Relaxed crystal structures

Co2CrGa (Fm-3m), relaxed in r2SCAN:
{"group": "Fm-3m", "cell": {"a": 5.674}, "sites": [["Co", "8c", 0.25, 0.25, 0.25], ["Cr", "4a", 0, 0, 0], ["Ga", "4b", 0.5, 0.5, 0.5]]}
